Relaxed surfaces of MgZn2Te3 (Cc)

Miller indices refer to the conventional cell with roughly a = 7.7 Å, b = 13.4 Å, c = 7.7 Å, beta = 109.3°. A slab's termination, or an adsorbate's site, needn't be the most stable one. Unless it was free, the lattice is the bulk crystal's, which may come from another functional.

A (010) slab (4 Mg, 12 Te and 8 Zn atoms), relaxed in r2SCAN with the first 8 atoms held:
24
Lattice="7.6111 0 0 -2.5157 7.2032 0 0 0 25.5529" pbc="T T F"
Zn 3.805 0.009 11.672
Mg -1.254 3.602 11.704
Te -1.242 6.393 11.659
Te 3.753 2.653 11.769
Zn 0 0.003 13.838
Te 2.6 6.269 13.784
Zn 2.547 3.605 13.93
Te 0.052 2.667 13.984
Te 3.797 2.708 7.003
Te -1.314 6.349 7.187
Zn 3.466 0.272 7.833
Zn 5.987 3.838 7.792
Te -0.009 2.637 9.414
Mg 2.602 3.572 9.361
Zn -2.475 7.18 9.403
Te 2.59 6.364 9.51
Te -1.261 6.225 15.956
Te 3.848 2.773 16.092
Zn -1.207 3.572 16.175
Mg 1.341 7.171 16.151
Zn 2.196 3.91 17.749
Mg 7.292 0.251 17.817
Te -0.072 2.895 18.449
Te 2.418 6.334 18.569

A (010) slab (4 Mg, 12 Te and 8 Zn atoms), relaxed in r2SCAN:
24
Lattice="7.6111 0 0 -2.5157 7.2032 0 0 0 25.3943" pbc="T T F"
Te -0.005 2.821 6.984
Te 2.434 6.285 7.046
Zn 2.244 3.814 7.75
Mg 7.328 0.218 7.759
Zn -1.156 3.539 9.23
Te 3.937 2.618 9.315
Zn 1.386 7.132 9.299
Te -1.113 6.197 9.537
Te 0.022 2.595 11.456
Te 2.636 6.342 11.55
Mg 2.633 3.541 11.616
Zn -2.432 7.151 11.659
Zn 1.373 7.151 13.735
Mg -1.172 3.541 13.778
Te -1.17 6.342 13.844
Te 3.828 2.595 13.938
Te 2.692 6.197 15.857
Te 0.131 2.618 16.079
Zn -2.42 7.132 16.095
Zn 2.65 3.539 16.164
Mg 3.522 0.218 17.636
Zn 6.05 3.814 17.645
Te -1.371 6.285 18.349
Te 3.8 2.821 18.41

A (101) slab (10 Mg, 30 Te and 20 Zn atoms), relaxed in r2SCAN with the first 12 atoms held:
60
Lattice="12.4273 0 0 0 13.2484 0 0 0 23.2956" pbc="T T F"
Mg 9.306 1.132 11.648
Te 4.698 3.212 11.644
Te 10.912 3.412 11.644
Mg 3.093 5.492 11.648
Te 4.622 7.821 11.572
Zn 9.301 9.891 11.648
Zn 3.087 9.982 11.648
Te 10.836 12.052 11.572
Zn 3.084 1.1 11.653
Zn 9.297 5.524 11.653
Te 10.811 7.711 11.724
Te 4.598 12.161 11.724
Te 10.93 7.83 6.951
Te 4.717 12.043 6.951
Te 11.049 3.192 7.099
Te 4.835 3.432 7.099
Te 4.756 7.741 7.147
Te 10.97 12.132 7.147
Mg 3.492 1.118 7.697
Mg 9.706 5.506 7.697
Zn 9.771 1.072 7.81
Zn 3.557 5.552 7.81
Zn 3.534 9.926 7.807
Zn 9.747 9.946 7.807
Mg 12.35 7.763 9.334
Mg 6.136 12.11 9.334
Te 7.706 1.175 9.368
Zn 6.151 3.349 9.376
Zn 12.365 3.275 9.376
Te 1.492 5.449 9.368
Zn 6.159 7.72 9.379
Zn 12.373 12.153 9.379
Te 1.462 1.096 9.539
Te 7.676 5.529 9.539
Te 7.77 9.847 9.481
Te 1.557 10.025 9.481
Te 1.49 1.184 13.77
Te 7.704 5.44 13.77
Te 1.545 9.859 13.806
Te 7.759 10.014 13.806
Te 7.656 1.089 13.913
Zn 6.141 3.289 13.92
Zn 12.354 3.336 13.92
Te 1.442 5.535 13.913
Mg 6.134 7.741 13.941
Mg 12.348 12.132 13.941
Zn 12.347 7.74 13.951
Zn 6.134 12.133 13.951
Mg 3.559 1.108 15.547
Zn 9.699 1.069 15.511
Mg 9.772 5.516 15.547
Zn 3.486 5.555 15.511
Zn 3.515 9.868 15.488
Zn 9.729 10.005 15.488
Te 11.03 3.179 16.188
Te 4.817 3.445 16.188
Te 11 7.872 16.206
Te 4.786 12.001 16.206
Te 4.656 7.71 16.3
Te 10.87 12.163 16.3

A (33-1) slab (10 Mg, 30 Te and 20 Zn atoms), relaxed in r2SCAN with the first 12 atoms held:
60
Lattice="7.6442 0 0 -0.0506 21.5567 0 0 0 23.3055" pbc="T T F"
Zn 4.791 0.009 11.642
Te 4.833 2.668 11.585
Zn 7.324 3.602 11.638
Te 7.343 6.261 11.568
Zn 2.181 7.196 11.622
Te 2.103 9.861 11.638
Mg 4.733 10.786 11.634
Te 4.659 13.557 11.623
Mg 7.322 14.379 11.662
Te 7.359 17.15 11.716
Zn 2.235 17.975 11.667
Te 2.25 20.64 11.738
Te 7.105 6.447 7.012
Te 7.274 17.043 7.003
Te 2.104 20.61 7.011
Te 4.498 2.712 7.09
Te 2.199 10.088 7.101
Te 4.709 13.571 7.165
Mg 6.9 3.842 7.745
Mg 1.882 7.459 7.746
Zn 4.311 0.234 7.783
Zn 4.46 11.086 7.833
Zn 6.984 14.61 7.811
Zn 1.82 18.16 7.783
Zn 6.091 7.157 9.333
Zn 0.989 10.748 9.34
Mg 6.042 17.923 9.339
Zn 3.56 3.576 9.397
Te 6.115 9.842 9.396
Te 0.988 13.416 9.408
Zn 3.474 14.358 9.356
Te 5.931 20.703 9.436
Mg 0.958 21.521 9.38
Te 1.029 2.744 9.517
Te 3.578 6.254 9.536
Te 3.402 17.019 9.479
Te 0.916 2.647 13.792
Te 3.466 6.368 13.788
Te 3.538 17.044 13.783
Te 6.065 20.617 13.764
Mg 3.549 3.593 13.94
Te 6.119 9.957 13.906
Zn 1.006 10.784 13.935
Te 1.007 13.45 13.923
Zn 3.517 14.382 13.905
Zn 6.051 17.942 13.914
Zn 0.931 21.521 13.929
Mg 6.129 7.179 13.959
Zn 7.04 3.867 15.504
Zn 1.877 7.48 15.491
Zn 4.39 11.069 15.472
Zn 6.904 14.591 15.464
Mg 1.783 18.228 15.528
Mg 4.468 0.287 15.589
Te 4.643 13.548 16.141
Te 2.156 9.963 16.16
Te 7.049 17.066 16.188
Te 4.802 2.889 16.315
Te 7.37 6.309 16.288
Te 1.967 20.843 16.251

A (13-3) slab (10 Mg, 30 Te and 20 Zn atoms), relaxed in r2SCAN with the first 12 atoms held:
60
Lattice="13.2236 0 0 -4.4151 12.4843 0 0 0 23.3055" pbc="T T F"
Te 9.308 2.286 11.646
Mg 11.586 3.894 11.647
Te 4.918 8.584 11.56
Zn -1.646 10.124 11.635
Te 0.662 2.312 11.673
Te 5.014 2.473 11.652
Zn 2.791 3.908 11.655
Zn 7.219 3.946 11.68
Te 9.457 8.53 11.656
Te 0.589 8.67 11.746
Zn 2.791 10.156 11.659
Mg 7.203 10.176 11.675
Te 4.884 2.282 6.958
Te 0.574 8.624 7.029
Te 9.473 2.161 7.113
Te 4.862 8.385 7.098
Te 9.475 8.41 7.11
Te 0.596 2.241 7.188
Mg 7.185 3.529 7.729
Mg 7.162 9.719 7.741
Zn 11.609 3.417 7.827
Zn 2.777 3.474 7.826
Zn -1.63 9.709 7.812
Zn 2.769 9.716 7.829
Mg 4.963 0.844 9.331
Zn 0.593 0.845 9.423
Zn 9.392 0.829 9.383
Te -1.688 5.49 9.38
Zn 4.969 7.045 9.363
Mg 0.58 7.119 9.367
Zn 9.391 7.083 9.382
Te 2.827 5.453 9.494
Te 7.197 5.576 9.55
Te -1.711 11.683 9.488
Te 2.836 11.709 9.485
Te 7.194 11.846 9.462
Te 2.708 5.465 13.809
Te 7.286 5.475 13.831
Te -1.679 11.736 13.761
Te 2.849 11.694 13.82
Zn 0.619 0.848 13.933
Zn 9.379 0.828 13.926
Te -1.595 5.601 13.875
Mg 4.989 7.074 13.942
Zn 9.418 7.084 13.929
Te 7.201 11.835 13.919
Mg 5.004 0.867 13.961
Zn 0.606 7.116 13.953
Zn 2.804 3.491 15.483
Zn 7.191 3.487 15.491
Mg -1.613 9.672 15.541
Zn 2.851 9.716 15.493
Zn 7.173 9.775 15.499
Mg 11.619 3.466 15.592
Te 0.718 2.162 16.212
Te 9.289 2.166 16.192
Te 0.73 8.435 16.226
Te 9.27 8.427 16.186
Te 4.996 2.392 16.288
Te 5.023 8.589 16.278
